Relaxed crystal structures

KLiC2 (Pnma), relaxed in r2SCAN+rVV10:
{"group": "Pnma", "cell": {"a": 7.768, "b": 4.156, "c": 8.036}, "sites": [["Li", "4c", 0.1181, 0.25, 0.4309], ["K", "4c", 0.0356, 0.25, 0.8162], ["C", "4c", 0.2313, 0.25, 0.1762], ["C", "4c", 0.3305, 0.25, 0.0532]]}

K5Re(CN)6 (C2/m), relaxed in r2SCAN+rVV10:
{"group": "C2/m", "cell": {"a": 7.29, "b": 12.597, "c": 7.299, "beta": 109.62}, "sites": [["Re", "2a", 0, 0, 0], ["K", "4g", 0, 0.3327, 0], ["K", "2d", 0, 0.5, 0.5], ["K", "4h", 0, 0.1614, 0.5], ["C", "4i", 0.826, 0, 0.1692], ["C", "8j", 0.1726, 0.1155, 0.171], ["N", "4i", 0.7244, 0, 0.2663], ["N", "8j", 0.2724, 0.1828, 0.2678]]}

Cs2ScRe(CN)6 (Fm-3m), relaxed in r2SCAN+rVV10:
{"group": "Fm-3m", "cell": {"a": 10.728}, "sites": [["Re", "4a", 0, 0, 0], ["Sc", "4b", 0.5, 0.5, 0.5], ["Cs", "8c", 0.25, 0.25, 0.25], ["C", "24e", 0.1889, 0, 0], ["N", "24e", 0.2987, 0, 0]]}

Cs2AlRe(CN)6 (Fm-3m), relaxed in r2SCAN+rVV10:
{"group": "Fm-3m", "cell": {"a": 10.311}, "sites": [["Re", "4a", 0, 0, 0], ["Al", "4b", 0.5, 0.5, 0.5], ["Cs", "8c", 0.25, 0.25, 0.25], ["C", "24e", 0.1969, 0, 0], ["N", "24e", 0.3109, 0, 0]]}

CsRu(CN)3 (Fm-3m), relaxed in r2SCAN+rVV10:
{"group": "Fm-3m", "cell": {"a": 10.364}, "sites": [["Ru", "4a", 0, 0, 0], ["Ru", "4b", 0.5, 0.5, 0.5], ["Cs", "8c", 0.25, 0.25, 0.25], ["C", "24e", 0.194, 0, 0], ["N", "24e", 0.3067, 0, 0]]}

CsRu(CN)3 (R3m), relaxed in r2SCAN+rVV10:
{"group": "R3m", "cell": {"a": 7.305, "c": 9.085}, "sites": [["Ru", "3a", 0, 0, 0], ["Cs", "3a", 0, 0, 0.5076], ["C", "9b", 0.8749, 0.1251, 0.123], ["N", "9b", 0.7991, 0.2009, 0.1968]]}

Cs2RuOs(CN)6 (Fm-3m), relaxed in r2SCAN+rVV10:
{"group": "Fm-3m", "cell": {"a": 10.374}, "sites": [["Os", "4a", 0, 0, 0], ["Ru", "4b", 0.5, 0.5, 0.5], ["Cs", "8c", 0.25, 0.25, 0.25], ["C", "24e", 0.1942, 0, 0], ["N", "24e", 0.3069, 0, 0]]}

Cs4Ru(CN)6 (C2/m), relaxed in r2SCAN+rVV10:
{"group": "C2/m", "cell": {"a": 8.229, "b": 13.276, "c": 8.012, "beta": 108.2}, "sites": [["Ru", "2a", 0, 0, 0], ["Cs", "4g", 0, 0.3464, 0], ["Cs", "4h", 0, 0.1781, 0.5], ["C", "4i", 0.8557, 0, 0.1628], ["C", "8j", 0.151, 0.1081, 0.1496], ["N", "4i", 0.771, 0, 0.2566], ["N", "8j", 0.2351, 0.1728, 0.2333]]}

CsRu(CN)3 (I-43m), relaxed in r2SCAN+rVV10:
{"group": "I-43m", "cell": {"a": 10.383}, "sites": [["Ru", "8c", 0.2527, 0.2527, 0.2527], ["Cs", "2a", 0, 0, 0], ["Cs", "6b", 0, 0.5, 0.5], ["C", "24g", 0.2518, 0.2518, 0.4393], ["N", "24g", 0.2491, 0.2491, 0.052]]}

CsRu(CN)3 (P4bm), relaxed in r2SCAN+rVV10:
{"group": "P4bm", "cell": {"a": 7.339, "c": 5.196}, "sites": [["Ru", "2b", 0.5, 0, 0], ["Cs", "2a", 0, 0, 0.5067], ["C", "4c", 0.1932, 0.6932, -0.0024], ["N", "4c", 0.3058, 0.8058, -0.0041], ["C", "2b", 0.5, 0, 0.3727], ["N", "2b", 0.5, 0, 0.598]]}
